Relaxed structures from a DFT study of Si on Hf's site in a stack of amorphous HfO2 between W(110) electrodes with 6.2 more O per nm²

They can include metastable forms and reference structures, such as a clean host or a free molecule. Learned potentials proposed many of the starting structures, and made any amorphous part.

A periodic cell (Hf51O118SiW80), relaxed in r2SCAN:
250
Lattice="10.3903 0 0 -0.9665 10.9352 0 -1.0394 0.0606 28.8357" pbc="T T T"
W 0.064 1.924 0.036
W 7.827 2.464 0.029
W 7.609 5.29 0.038
W 7.085 10.725 0.031
W 2.469 3.957 0.059
W -0.196 4.683 0.286
W 0.797 8.408 2.131
W 3.2 10.473 2.133
W 1.509 0.204 2.177
W 9.262 0.883 2.23
W 6.582 1.568 2.226
W 3.93 2.254 2.168
W 1.289 2.91 2.239
W 6.369 4.294 2.223
W 3.705 4.985 2.222
W 8.749 6.391 2.238
W 6.117 7.04 2.182
W 3.471 7.743 2.172
W 8.533 9.078 2.171
W 5.878 9.766 2.159
W 9 3.602 2.283
W 1.044 5.697 2.252
W 5.349 0.551 4.412
W 2.692 1.212 4.442
W 4.894 6.02 4.436
W 7.311 8.06 4.45
W 4.636 8.754 4.416
W 1.98 9.424 4.429
W -0.67 10.102 4.44
W 0.037 1.9 4.473
W 7.773 2.601 4.475
W 5.12 3.28 4.452
W 2.465 3.956 4.456
W -0.195 4.64 4.482
W 7.537 5.33 4.478
W 2.244 6.703 4.452
W -0.431 7.381 4.455
W 7.059 10.792 4.45
W 5.849 9.734 6.634
W 1.476 0.169 6.744
W 9.229 0.865 6.697
W 6.557 1.572 6.661
W 3.872 2.233 6.655
W 1.22 2.885 6.73
W 6.315 4.297 6.716
W 3.714 4.965 6.675
W 0.991 5.658 6.655
W 6.099 7.017 6.714
W 3.477 7.676 6.666
W 0.778 8.377 6.663
W 8.524 9.052 6.726
W 3.175 10.432 6.655
W 8.967 3.629 6.78
W 8.763 6.334 6.774
W 5.365 0.554 8.687
W 2.419 3.921 8.727
W 2.253 6.616 8.7
W 2.058 9.341 8.811
W 7.092 10.798 8.791
W 7.685 2.622 8.932
W 5.051 3.201 8.936
W 7.311 8.044 8.91
W 4.741 8.653 8.914
W -0.064 1.923 9.039
W 7.477 5.339 8.978
W 4.879 5.942 9.045
W -0.328 7.252 8.98
W -0.514 9.955 8.954
W 2.756 1.091 9.087
W -0.027 4.549 9.094
O 3.316 2.796 10.079
O 5.378 10.334 10.114
O 7.962 9.598 10.238
O 0.917 0.612 10.27
O 8.53 1.254 10.288
O 8.243 6.881 10.335
O 7.784 4.008 10.521
O 3.31 8.895 10.534
O 0.089 3.234 10.704
O 3.419 6.231 10.686
O 0.272 6.393 10.863
O 3.27 0.424 11.102
O 5.09 4.525 11.13
Hf 1.879 7.694 11.491
O 0.088 8.868 11.671
Hf 6.469 3.009 11.758
Hf 7.057 10.646 11.842
Hf 3.915 10.474 11.889
O 6.336 0.994 11.999
Si 3.963 5.424 12.106
Hf 9.197 7.364 12.147
Hf 0.63 10.792 12.136
O 9.904 0.358 12.472
O 5.524 9.243 12.473
Hf -0.135 2.58 12.582
O 2.366 9.313 12.841
O 8.204 2.688 12.868
O 2.752 6.527 12.895
O 7.983 8.971 12.904
O 1.76 1.801 12.955
O 3.145 4.205 13.011
O 5.181 6.047 13.177
O 5.383 3.156 13.513
O 0.141 6.723 13.529
O 7.878 6.553 13.576
O -0.058 4.241 13.717
O 4.25 0.493 13.769
Hf 6.237 7.901 13.776
Hf 3.415 2.35 14.109
O 7.744 0.25 14.246
Hf 1.692 5.348 14.199
O 0.31 10.101 14.154
O -0.424 1.6 14.55
Hf 8.72 10.34 14.532
Hf 5.419 4.793 14.844
Hf 2.248 9.928 14.813
Hf 8.013 2.328 14.888
O 7.368 4.287 14.923
Hf 9.149 5.678 14.94
O 4.586 8.798 14.959
O 1.972 3.412 15.336
O 7.199 8.946 15.287
O 3.515 5.621 15.501
O 2.43 0.913 15.706
O 4.456 3.174 15.83
O 5.876 6.713 15.807
O 2.209 8.106 15.831
O 0.651 5.713 15.898
O -1.049 7.664 15.948
Hf 5.595 10.36 15.862
O 6.645 1.502 16.17
Hf 0.653 1.962 16.276
O 9.268 3.107 16.342
O -0.539 0.053 16.464
O 3.549 10.518 16.46
Hf 3.955 7.44 16.625
O 8.281 5.642 16.866
Hf 7.499 7.579 16.951
Hf 2.891 4.335 17.183
Hf 0.679 7.46 17.168
O 0.685 9.6 17.344
O 6.259 9.345 17.465
Hf 5.487 2.491 17.56
Hf 2.997 0.167 17.673
O 0.955 3.46 17.706
O 2.61 6.329 17.693
O 4.939 4.559 17.79
Hf 9.29 4.281 18.037
O 3.506 2.16 18.128
O 7.358 3.317 18.194
O 1.109 1.051 18.273
O 0.032 5.884 18.444
Hf -1.075 10.296 18.426
O 8.764 8.286 18.493
O 5.852 0.672 18.634
O 4.146 8.481 18.564
O 6.595 6.864 18.746
O 8.494 0.156 19.042
O 1.292 7.888 19.148
O 2.531 4.372 19.281
Hf 6.219 4.917 19.382
Hf 5.806 9.835 19.439
O -0.718 2.76 19.637
O 2.335 10.724 19.584
Hf 7.79 1.978 19.747
Hf 1.517 2.655 19.696
O 5.693 2.856 19.823
O 8.212 5.214 19.761
Hf 1.342 5.876 19.974
Hf 2.805 8.607 20.11
Hf 8.188 7.228 20.184
O -0.585 9.962 20.332
Hf 4.71 1.162 20.412
O 6.74 8.637 20.843
O 4.25 9.937 20.864
O 6.914 0.667 20.979
O 3.129 2.305 20.965
O 2.889 6.694 21.021
O -0.318 6.855 21.005
O 0.855 4.165 21.148
O 5.873 5.287 21.258
O 0.874 1.499 21.572
O 7.843 2.979 21.63
O 1.833 9.233 21.843
Hf 0.142 10.306 22.061
Hf -0.54 3.048 22.204
O 7.79 6.93 22.417
O 4.889 1.153 22.482
O 4.16 8.128 22.797
Hf 6.95 1.381 22.943
Hf 2.484 2.32 22.949
Hf 7.023 4.924 22.895
Hf 6.155 8.174 22.918
Hf 3.509 10.077 22.88
Hf 3.362 6.195 23.015
Hf -0.515 6.782 22.996
O -1.215 4.831 23.067
O 2.673 0.262 23.241
O 8.975 1.312 23.207
O -0.865 8.938 23.169
O 5.747 10.172 23.334
O 3.06 4.229 23.458
O 1.452 6.745 23.491
O 5.453 6.17 23.598
O 6.342 3.218 23.692
O 0.65 2.663 23.856
O 3.668 10.181 24.906
O 0.831 0.142 24.986
O 3.071 2.088 24.989
O -0.807 7.044 25.047
O 6.221 8.199 25.001
O 6.809 1.183 25.111
Hf -0.74 1.408 25.126
O 7.288 5.306 25.168
O 3.365 6.379 25.2
O 1.128 8.989 25.19
Hf -0.941 9.177 25.282
O 7.849 10.446 25.258
Hf 2.833 0.055 25.386
O 8.71 3.154 25.468
O 0.979 4.956 25.54
Hf 2.839 4.034 25.665
O 4.858 4.338 25.723
Hf 1.45 7.02 25.71
Hf 5.79 10.144 25.656
Hf 6.538 3.143 25.766
Hf 5.491 6.336 25.813
Hf -1.129 5.067 26.141
O 0.058 6.582 27.264
O 2.784 0.107 27.39
O -0.086 0.945 27.354
O 5.227 2.262 27.444
O 2.426 2.938 27.437
O 7.286 4.064 27.439
O 4.731 7.583 27.357
O -0.679 9.042 27.368
O 4.557 10.351 27.417
O 2.087 8.197 27.458
O 6.975 9.594 27.473
O -0.297 3.726 27.621
W 1.668 1.23 28.734
W -1.3 7.391 28.725
W 6.42 7.932 28.732
W 3.698 8.737 28.724
W 1.033 9.449 28.74
W -1.689 10.238 28.726
W 4.411 0.556 28.756
W 4.07 3.344 28.832
W 4.052 5.979 28.807
W 1.418 6.652 28.814

A periodic cell (Hf51O118SiW80), relaxed in r2SCAN:
250
Lattice="10.3903 0 0 -0.9665 10.9352 0 -1.0394 0.0606 28.8357" pbc="T T T"
W 5.404 0.351 -0.002
W 0.094 1.824 0.029
W 7.864 2.389 0.018
W 2.5 3.862 0.04
W 7.085 10.68 0.034
W 7.635 5.245 0.087
W -0.211 4.552 0.183
W 0.833 8.326 2.118
W 3.241 10.387 2.139
W 1.544 0.125 2.177
W 9.3 0.802 2.235
W 6.626 1.491 2.214
W 3.973 2.177 2.167
W 1.322 2.841 2.216
W 6.406 4.213 2.224
W 3.748 4.894 2.213
W 1.086 5.609 2.232
W 8.8 6.297 2.228
W 6.149 6.965 2.193
W 3.51 7.657 2.17
W 8.57 8.997 2.174
W 5.927 9.68 2.176
W 9.047 3.521 2.275
W 5.4 0.453 4.412
W 2.738 1.126 4.429
W 5.163 3.187 4.443
W 2.507 3.869 4.448
W 4.935 5.929 4.435
W 2.28 6.608 4.429
W 7.355 7.971 4.448
W 4.679 8.662 4.422
W 2.016 9.333 4.427
W -0.622 10.009 4.446
W 7.105 10.698 4.446
W 0.086 1.81 4.475
W 7.818 2.511 4.466
W -0.15 4.549 4.465
W 7.578 5.243 4.476
W -0.395 7.29 4.451
W 6.623 1.473 6.642
W 3.923 2.139 6.638
W 1.04 5.562 6.645
W 0.842 8.287 6.645
W 5.921 9.625 6.644
W 9.297 0.765 6.702
W 1.285 2.799 6.723
W 6.362 4.204 6.722
W 3.754 4.867 6.667
W 6.155 6.923 6.733
W 3.519 7.604 6.655
W 8.577 8.959 6.721
W 3.235 10.354 6.65
W 1.54 0.08 6.768
W 9.016 3.547 6.772
W 8.794 6.241 6.752
W 5.437 0.462 8.681
W 2.458 3.85 8.736
W 2.324 6.518 8.713
W 2.107 9.284 8.816
W 7.149 10.65 8.799
W 7.796 2.47 8.897
W 5.174 3.085 8.904
W -0.254 7.182 8.877
W 4.769 8.571 8.927
W 0.061 1.818 9.016
W -0.083 4.445 9.01
W 4.873 5.912 8.989
W 7.396 7.877 9.012
W -0.444 9.861 8.976
W 7.498 5.23 9.11
W 2.874 1.085 9.171
O 3.503 2.865 10.1
O 5.464 10.268 10.121
O 0.907 0.491 10.277
O 8.603 1.139 10.263
O 5.709 4.569 10.345
O 7.952 9.477 10.314
O 8.081 3.786 10.479
O 3.364 8.854 10.534
O 0.235 3.146 10.661
O 7.74 6.679 10.684
O 3.502 6.1 10.756
O 0.053 6.569 10.889
O 3.199 0.648 11.205
Hf 1.603 7.902 11.337
Hf 6.521 3.023 11.684
Hf 3.862 10.566 11.727
O -0.092 8.934 11.81
Hf 7.016 10.628 11.841
O 6.333 1.045 11.94
Hf 8.97 7.387 12.161
Hf 0.577 10.838 12.178
Si 3.591 5.776 12.333
O 9.842 0.398 12.507
Hf -0.201 2.608 12.548
O 5.415 9.354 12.535
O 2.269 9.483 12.748
O 8.139 2.724 12.895
O 2.416 6.77 12.923
O 1.679 1.881 12.979
O 2.971 4.398 13.025
O 7.867 9.016 12.98
O 4.977 6.182 13.136
O 5.253 3.37 13.277
O -0.145 6.7 13.598
O -0.167 4.245 13.726
O 7.643 6.576 13.658
O 4.218 0.612 13.765
Hf 6.106 8.002 13.82
Hf 3.343 2.426 14.059
Hf 1.461 5.427 14.246
O 0.269 10.165 14.212
O 7.693 0.312 14.289
O -0.46 1.642 14.564
Hf 8.669 10.383 14.568
Hf 5.338 4.865 14.785
Hf 2.242 10.01 14.77
Hf 7.993 2.35 14.912
O 7.242 4.276 14.951
Hf 8.959 5.704 14.969
O 4.461 8.878 14.993
O 1.9 3.487 15.345
O 7.078 9.021 15.328
O 3.408 5.682 15.494
O 2.382 0.996 15.695
O 4.447 3.242 15.741
O 5.755 6.781 15.808
O 2.082 8.176 15.828
O 0.475 5.761 15.943
Hf 5.53 10.436 15.905
O -1.18 7.749 15.965
O 6.604 1.565 16.187
Hf 0.607 2.037 16.28
O 9.228 3.203 16.335
O 9.775 0.132 16.49
O 3.491 10.614 16.46
Hf 3.822 7.484 16.613
O 8.152 5.709 16.905
Hf 7.391 7.658 16.977
Hf 2.846 4.378 17.17
Hf 0.547 7.549 17.173
O 0.607 9.683 17.362
Hf 5.45 2.568 17.547
O 6.231 9.452 17.518
Hf 2.934 0.242 17.651
O 0.904 3.548 17.725
O 2.472 6.35 17.705
O 4.892 4.62 17.767
Hf 9.235 4.357 18.046
O 3.463 2.241 18.069
O 7.313 3.391 18.195
O 1.061 1.133 18.276
Hf -1.117 10.369 18.439
O -0.087 5.987 18.48
O 8.72 8.358 18.486
O 4.063 8.499 18.497
O 5.838 0.756 18.638
O 6.538 6.949 18.795
O 8.473 0.249 19.089
O 1.242 7.967 19.133
O 2.54 4.415 19.28
Hf 6.148 5.002 19.387
Hf 5.824 9.932 19.482
O -0.766 2.842 19.643
O 2.323 10.798 19.56
Hf 1.488 2.724 19.699
Hf 7.744 2.071 19.755
O 5.648 2.928 19.82
O 8.135 5.264 19.807
Hf 1.352 5.944 19.908
Hf 2.774 8.683 20.066
Hf 8.194 7.283 20.184
O -0.611 10.004 20.338
Hf 4.691 1.221 20.413
O 6.758 8.715 20.864
O 4.236 9.981 20.854
O 6.88 0.737 20.983
O 3.115 2.361 20.954
O 2.875 6.769 20.988
O -0.314 6.91 20.995
O 0.834 4.232 21.117
O 5.78 5.309 21.277
O 0.865 1.55 21.541
O 7.811 3.044 21.651
O 1.824 9.289 21.827
Hf 0.13 10.352 22.06
Hf -0.543 3.095 22.187
O 7.785 6.96 22.4
O 4.875 1.202 22.486
O 4.169 8.172 22.798
Hf 2.484 2.366 22.942
Hf 7.016 4.953 22.858
Hf 6.163 8.227 22.919
Hf 3.5 10.118 22.876
Hf 6.934 1.434 22.957
Hf 3.384 6.226 22.973
Hf -0.497 6.81 22.974
O -1.215 4.871 23.057
O 2.664 0.305 23.236
O 8.974 1.33 23.167
O -0.854 8.96 23.168
O 5.739 10.227 23.336
O 3.085 4.266 23.445
O 1.474 6.773 23.463
O 5.482 6.22 23.596
O 6.344 3.266 23.721
O 0.645 2.694 23.821
O 3.681 10.265 24.904
O 0.826 0.176 24.974
O 3.082 2.128 24.972
O -0.762 7.062 25.038
O 6.208 8.251 25.002
O 6.929 1.242 25.122
Hf -0.779 1.404 25.089
O 7.322 5.335 25.193
O 3.394 6.427 25.169
O 1.159 9.026 25.189
Hf -0.911 9.192 25.277
O 7.859 10.427 25.251
Hf 2.834 0.109 25.39
O 8.767 3.191 25.446
O 1.037 4.97 25.51
Hf 2.889 4.062 25.673
O 4.899 4.404 25.704
Hf 1.486 7.044 25.677
Hf 5.797 10.19 25.661
Hf 6.622 3.231 25.79
Hf 5.518 6.374 25.78
Hf -1.051 5.081 26.117
O 0.116 6.538 27.243
O 5.413 2.417 27.335
O -0.061 0.838 27.371
O 2.508 2.896 27.42
O 4.748 7.518 27.381
O -0.665 8.961 27.358
O 4.566 10.307 27.432
O 1.844 10.989 27.392
O 7.526 4.119 27.522
O 2.115 8.133 27.456
O 6.984 9.554 27.478
O -0.197 3.633 27.579
W -1.275 7.3 28.704
W 6.451 7.876 28.735
W 3.705 8.656 28.739
W 1.028 9.348 28.74
W -1.678 10.147 28.721
W 1.679 1.135 28.75
W 4.139 3.282 28.795
W 4.07 5.892 28.81
W 1.443 6.552 28.806

A periodic cell (Hf51O118SiW80), relaxed in r2SCAN:
250
Lattice="10.3903 0 0 -0.9665 10.9352 0 -1.0394 0.0606 28.8357" pbc="T T T"
W 0.07 1.971 0.034
W 7.832 2.513 0.022
W 7.618 5.33 0.021
W 7.088 10.77 0.027
W 2.476 4.002 0.058
W -0.186 4.735 0.294
W 0.798 8.465 2.13
W 3.204 10.523 2.122
W 1.512 0.259 2.177
W 9.262 0.936 2.224
W 6.58 1.622 2.223
W 3.933 2.303 2.162
W 1.289 2.963 2.242
W 6.373 4.344 2.218
W 3.707 5.033 2.218
W 1.049 5.753 2.248
W 8.75 6.445 2.227
W 6.12 7.089 2.172
W 3.476 7.793 2.164
W 8.535 9.131 2.162
W 5.883 9.819 2.152
W 9.003 3.65 2.28
W 5.355 0.61 4.415
W 2.7 1.272 4.436
W 2.472 4.018 4.449
W 4.898 6.078 4.433
W 2.244 6.765 4.444
W -0.431 7.439 4.448
W 7.316 8.117 4.439
W 4.641 8.817 4.405
W 1.985 9.487 4.421
W -0.673 10.171 4.435
W 7.063 10.85 4.441
W 0.046 1.969 4.49
W 7.785 2.654 4.476
W 5.119 3.339 4.452
W -0.202 4.701 4.473
W 7.538 5.383 4.467
W 6.567 1.602 6.648
W 0.992 5.707 6.642
W 3.474 7.776 6.64
W 0.768 8.484 6.641
W 5.866 9.78 6.628
W 1.488 0.239 6.738
W 9.234 0.925 6.722
W 3.871 2.302 6.668
W 1.225 2.964 6.739
W 6.326 4.335 6.703
W 3.69 5.024 6.679
W 6.109 7.059 6.698
W 8.51 9.115 6.703
W 3.171 10.494 6.67
W 8.957 3.69 6.789
W 8.748 6.392 6.762
W 2.182 6.795 8.604
W 5.384 0.569 8.683
W 7.072 10.812 8.798
W 5.099 3.129 8.863
W 2.461 4.057 8.879
W 4.88 5.973 8.935
W -0.311 7.365 8.881
W 4.757 8.648 8.922
W -0.531 10.056 8.908
W 2.722 1.251 9.043
W 0.037 2.039 8.998
W 7.669 2.654 8.951
W 7.482 5.38 9.03
W 7.302 8.057 8.954
W 2.09 9.479 8.969
W -0.024 4.674 9.1
O 3.12 5.729 10.084
O 5.349 10.317 10.149
O 3.415 2.859 10.155
O 7.946 9.62 10.244
O 0.934 0.703 10.277
O 8.459 1.262 10.312
O 7.732 4.008 10.548
O 7.895 6.838 10.534
O 3.399 8.649 10.567
O 0.045 3.292 10.71
O 3.256 0.108 10.824
O 0.096 6.336 10.759
O 5.115 4.636 11.293
Hf 1.73 7.622 11.394
O 0.001 8.759 11.743
Hf 6.446 2.983 11.792
Hf 7.024 10.642 11.846
Hf 3.92 10.344 11.873
O 6.261 0.961 12.015
Hf 9.093 7.276 12.137
Hf 0.607 10.691 12.051
O 9.905 0.295 12.448
Si 4.088 5.263 12.374
Hf -0.115 2.5 12.534
O 5.508 9.19 12.496
O 2.848 6.368 12.592
O 2.327 9.221 12.791
O 1.805 1.706 12.882
O 8.206 2.615 12.853
O 7.944 8.921 12.911
O 3.16 4.1 13.139
O 5.195 5.979 13.429
O 0.213 6.622 13.448
O 5.404 3.117 13.595
O 4.217 0.4 13.703
O -0.028 4.15 13.712
O 7.898 6.511 13.663
Hf 6.239 7.858 13.822
O 0.305 10.048 14.125
O 7.742 0.193 14.238
Hf 3.415 2.249 14.152
Hf 1.682 5.292 14.163
O -0.408 1.536 14.532
Hf 8.726 10.285 14.512
Hf 2.222 9.858 14.774
Hf 8.036 2.265 14.873
O 7.412 4.226 14.95
Hf 9.17 5.602 14.968
O 4.612 8.736 14.978
Hf 5.461 4.708 15.067
O 1.954 3.342 15.347
O 7.219 8.895 15.31
O 3.498 5.564 15.513
O 2.436 0.85 15.683
O 2.219 8.052 15.814
O 4.423 3.055 15.872
O 0.686 5.653 15.878
O 5.879 6.674 15.912
Hf 5.606 10.314 15.881
O -1.019 7.592 15.952
O 6.668 1.453 16.176
Hf 0.652 1.906 16.273
O 9.29 3.059 16.334
O 3.554 10.48 16.426
O -1.502 10.93 16.454
Hf 3.963 7.401 16.653
O 8.294 5.588 16.88
Hf 7.526 7.537 16.972
Hf 2.878 4.278 17.172
Hf 0.7 7.412 17.166
O 0.695 9.549 17.333
O 6.275 9.304 17.481
Hf 5.499 2.411 17.577
Hf 3.008 0.111 17.661
O 0.965 3.41 17.715
O 5.014 4.522 17.679
O 2.618 6.278 17.71
Hf 9.313 4.223 18.047
O 3.51 2.103 18.152
O 7.381 3.257 18.191
O 1.121 1.003 18.256
O 0.053 5.833 18.43
Hf -1.066 10.253 18.427
O 8.78 8.243 18.511
O 5.846 0.61 18.628
O 4.141 8.444 18.562
O 6.61 6.826 18.762
O 8.505 0.116 19.046
O 1.301 7.85 19.145
O 2.57 4.324 19.271
Hf 6.25 4.873 19.355
Hf 5.818 9.798 19.452
O -0.699 2.71 19.635
O 2.336 10.682 19.577
Hf 1.541 2.607 19.697
O 8.232 5.163 19.748
Hf 7.811 1.939 19.753
O 5.689 2.818 19.795
Hf 1.37 5.834 19.96
Hf 2.802 8.58 20.122
Hf 8.192 7.18 20.202
O -0.558 9.951 20.328
Hf 4.71 1.123 20.409
O 6.75 8.61 20.848
O 4.253 9.906 20.863
O 6.917 0.634 20.973
O 3.141 2.271 20.972
O 2.895 6.665 21.024
O -0.306 6.815 20.997
O 0.871 4.13 21.125
O 5.911 5.253 21.23
O 0.883 1.479 21.575
O 7.852 2.945 21.617
O 1.839 9.214 21.849
Hf 0.15 10.292 22.068
Hf -0.533 3.028 22.201
O 7.8 6.912 22.41
O 4.901 1.129 22.476
O 4.167 8.116 22.796
Hf 6.959 1.361 22.943
Hf 7.03 4.91 22.895
Hf 6.163 8.157 22.925
Hf 3.517 10.061 22.889
Hf 2.488 2.311 22.958
O -1.209 4.814 23.047
Hf 3.365 6.187 23.024
Hf -0.502 6.768 22.994
O 2.683 0.251 23.242
O 8.983 1.304 23.209
O -0.866 8.922 23.159
O 5.749 10.157 23.335
O 3.063 4.221 23.452
O 1.458 6.74 23.494
O 5.461 6.161 23.58
O 6.349 3.202 23.68
O 0.655 2.661 23.853
O 3.668 10.166 24.911
O 0.831 0.135 24.975
O 3.069 2.083 24.991
O -0.812 7.037 25.04
O 6.234 8.19 25.001
O 6.808 1.176 25.108
Hf -0.735 1.407 25.14
O 7.291 5.306 25.149
O 3.373 6.379 25.2
O 1.124 8.985 25.182
Hf -0.946 9.17 25.279
O 7.851 10.444 25.252
Hf 1.864 10.981 25.389
O 8.714 3.157 25.466
O 0.983 4.962 25.546
Hf 2.842 4.039 25.666
O 4.864 4.338 25.704
Hf 1.455 7.022 25.718
Hf 5.792 10.141 25.658
Hf 6.541 3.143 25.759
Hf 5.493 6.335 25.824
Hf -1.142 5.079 26.15
O -0.09 0.99 27.339
O 0.055 6.618 27.259
O 4.735 7.623 27.344
O 2.78 0.147 27.388
O 5.226 2.29 27.445
O 2.426 2.967 27.437
O 7.278 4.094 27.415
O -0.683 9.084 27.361
O 4.557 10.39 27.411
O 2.089 8.239 27.454
O 6.976 9.634 27.471
O -0.303 3.762 27.628
W 1.676 1.283 28.731
W -1.299 7.439 28.721
W 6.42 7.973 28.723
W 3.704 8.78 28.716
W 1.037 9.49 28.741
W -1.686 10.286 28.723
W 4.418 0.599 28.751
W 4.074 3.388 28.829
W 4.058 6.021 28.794
W 1.42 6.701 28.813

A periodic cell (Hf51O118SiW80), relaxed in r2SCAN:
250
Lattice="10.3903 0 0 -0.9665 10.9352 0 -1.0394 0.0606 28.8357" pbc="T T T"
W 0.02 1.927 0.018
W 7.777 2.487 0.034
W 2.414 3.982 0.045
W 7.045 10.768 0.022
W 7.531 5.334 0.071
W -0.317 4.666 0.176
W 0.74 8.45 2.104
W 5.829 9.818 2.148
W 3.151 10.521 2.117
W 1.457 0.251 2.166
W 9.207 0.929 2.224
W 6.528 1.619 2.22
W 3.876 2.302 2.161
W 1.225 2.966 2.21
W 6.308 4.339 2.221
W 3.647 5.029 2.21
W 0.987 5.737 2.213
W 8.702 6.423 2.211
W 6.056 7.091 2.174
W 3.42 7.791 2.156
W 8.48 9.123 2.156
W 8.951 3.648 2.272
W 5.291 0.608 4.403
W 2.633 1.274 4.428
W 5.061 3.331 4.441
W 2.406 4.013 4.438
W 4.836 6.071 4.413
W 2.168 6.755 4.411
W -0.495 7.442 4.431
W 7.253 8.117 4.426
W 4.574 8.813 4.396
W 1.921 9.483 4.409
W -0.73 10.159 4.418
W 6.998 10.856 4.442
W -0.015 1.961 4.468
W 7.716 2.66 4.471
W -0.257 4.694 4.458
W 7.478 5.385 4.46
W 3.637 5.02 6.624
W 0.919 5.725 6.624
W 3.418 7.751 6.61
W 0.709 8.461 6.634
W 5.791 9.812 6.615
W 3.114 10.498 6.648
W 1.419 0.242 6.72
W 9.165 0.931 6.69
W 6.485 1.642 6.667
W 3.813 2.295 6.66
W 1.153 2.956 6.733
W 6.245 4.36 6.726
W 6.042 7.083 6.661
W 8.458 9.123 6.696
W 8.902 3.693 6.774
W 8.698 6.396 6.752
W 2.152 6.688 8.61
W 5.297 0.627 8.701
W 2.383 4.052 8.74
W 4.652 8.714 8.842
W 1.977 9.404 8.82
W 7.029 10.879 8.789
W 7.648 2.681 8.924
W -0.441 7.321 8.948
W 7.237 8.109 8.867
W -0.586 10.035 8.898
W 2.701 1.169 9.036
W -0.113 1.996 9.05
W 4.993 3.333 8.989
W 7.428 5.393 8.976
W 4.813 6.083 9.034
W -0.05 4.647 9.169
O 3.161 2.83 10.076
O 5.282 10.328 10.078
O 7.924 9.646 10.195
O 0.909 0.677 10.271
O 8.453 1.3 10.331
O 8.157 6.972 10.329
O 7.708 4.03 10.514
O 3.252 8.792 10.485
O 0.073 3.27 10.72
O 0.128 6.28 10.771
O 4.663 6.324 10.924
O 3.297 0.266 11.043
O 5.004 3.946 11.381
Hf 1.847 7.505 11.418
O 0.178 8.784 11.652
Hf 6.587 2.795 11.812
Hf 3.931 10.268 11.898
Hf 7.091 10.582 11.86
O 6.343 0.824 12.029
Hf 9.246 7.308 12.144
Hf 0.642 10.749 12.079
Si 4.297 5.258 12.155
O 2.753 5.976 12.434
O 5.605 9.119 12.429
O -0.43 0.315 12.456
Hf -0.039 2.524 12.589
O 8.338 2.634 12.853
O 8.055 8.932 12.898
O 2.531 9.008 12.888
O 1.874 1.767 12.952
O 5.349 5.948 13.302
O 0.336 6.664 13.417
O 3.641 4.112 13.481
O 8.015 6.523 13.602
O 4.264 0.325 13.735
O 0.079 4.177 13.723
O 5.828 2.856 13.78
Hf 6.327 7.828 13.796
O 0.382 10.04 14.092
O 7.786 0.181 14.235
Hf 3.495 2.17 14.241
Hf 1.835 5.194 14.197
Hf 8.779 10.316 14.525
O -0.395 1.554 14.551
Hf 2.295 9.772 14.783
Hf 7.963 2.326 14.854
O 7.491 4.321 14.946
Hf 5.455 4.652 14.898
Hf 9.258 5.629 14.962
O 4.684 8.704 14.966
O 7.293 8.887 15.297
O 2.01 3.333 15.378
O 3.588 5.587 15.577
O 2.474 0.847 15.706
O 4.478 3.051 15.917
O 0.784 5.676 15.861
O 5.955 6.634 15.863
O -0.957 7.58 15.945
O 2.31 8.021 15.871
Hf 5.657 10.294 15.862
O 6.716 1.423 16.224
Hf 0.659 1.911 16.288
O 9.29 3.048 16.351
O 3.599 10.445 16.438
O -1.439 10.921 16.46
Hf 4.06 7.368 16.68
O 8.38 5.592 16.893
Hf 7.568 7.508 16.955
Hf 2.94 4.275 17.223
Hf 0.763 7.393 17.176
O 0.733 9.531 17.329
O 6.296 9.266 17.466
Hf 5.542 2.408 17.606
Hf 3.043 0.096 17.655
O 0.985 3.401 17.733
O 5.001 4.492 17.803
O 2.687 6.269 17.768
Hf 9.338 4.216 18.058
O 3.556 2.074 18.186
O 7.409 3.258 18.224
O 1.151 0.99 18.271
O 0.107 5.816 18.433
Hf -1.032 10.237 18.429
O 8.809 8.232 18.506
O 4.209 8.436 18.619
O 5.89 0.6 18.661
O 6.643 6.801 18.752
O 8.534 0.096 19.038
O 1.337 7.844 19.157
O 2.59 4.295 19.303
Hf 6.276 4.855 19.396
Hf 5.836 9.772 19.442
O 2.367 10.658 19.576
Hf 1.556 2.583 19.711
O -0.674 2.697 19.684
Hf 7.837 1.912 19.772
O 5.736 2.795 19.842
O 8.269 5.166 19.773
Hf 1.412 5.823 19.965
Hf 2.834 8.578 20.134
Hf 8.222 7.179 20.192
O -0.527 9.934 20.332
Hf 4.733 1.11 20.418
O 6.773 8.596 20.853
O 4.283 9.912 20.884
O 6.966 0.623 21.009
O 3.157 2.247 20.988
O 2.931 6.658 21.038
O -0.274 6.813 20.991
O 0.905 4.128 21.156
O 5.918 5.248 21.265
O 0.899 1.468 21.59
O 7.864 2.966 21.643
O 1.869 9.213 21.866
Hf 0.178 10.292 22.066
Hf -0.513 3.03 22.198
O 7.831 6.906 22.422
O 4.927 1.131 22.492
O 4.2 8.115 22.808
Hf 7.06 4.908 22.907
Hf 6.195 8.162 22.928
Hf 3.542 10.062 22.896
Hf 6.973 1.375 22.96
Hf 2.503 2.316 22.967
Hf 3.403 6.183 23.023
Hf -0.467 6.769 22.977
O -1.173 4.816 23.087
O 8.998 1.305 23.214
O -0.845 8.924 23.154
O 2.704 0.255 23.254
O 5.771 10.163 23.359
O 3.098 4.22 23.469
O 1.494 6.743 23.495
O 5.498 6.166 23.601
O 6.379 3.214 23.726
O 0.67 2.657 23.86
O 3.687 10.167 24.921
O 0.846 0.139 24.99
O 3.096 2.087 25.002
O -0.774 7.038 25.023
O 6.259 8.196 25.011
O 6.847 1.194 25.138
Hf -0.728 1.399 25.134
O 7.325 5.305 25.192
O 3.402 6.386 25.205
O 1.143 8.992 25.179
Hf -0.929 9.17 25.264
O 7.865 10.433 25.251
Hf 2.85 0.053 25.39
O 8.735 3.159 25.486
O 1.03 4.965 25.537
Hf 2.888 4.039 25.677
O 4.91 4.356 25.719
Hf 1.487 7.034 25.708
Hf 5.795 10.15 25.654
Hf 6.595 3.172 25.799
Hf 5.511 6.356 25.827
Hf -1.064 5.084 26.085
O 0.058 6.606 27.237
O -0.123 0.952 27.341
O 4.699 7.626 27.339
O 2.747 0.143 27.39
O 5.224 2.329 27.428
O 2.395 2.96 27.433
O -0.723 9.053 27.355
O 4.525 10.394 27.415
O 7.378 4.142 27.526
O 2.054 8.245 27.458
O 6.938 9.633 27.466
O -0.287 3.727 27.596
W 1.626 1.26 28.729
W -1.351 7.403 28.694
W 6.372 7.975 28.722
W 3.664 8.775 28.718
W 0.983 9.479 28.734
W -1.734 10.253 28.712
W 4.372 0.599 28.751
W 4.023 3.387 28.818
W 3.978 6.018 28.783
W 1.369 6.681 28.81
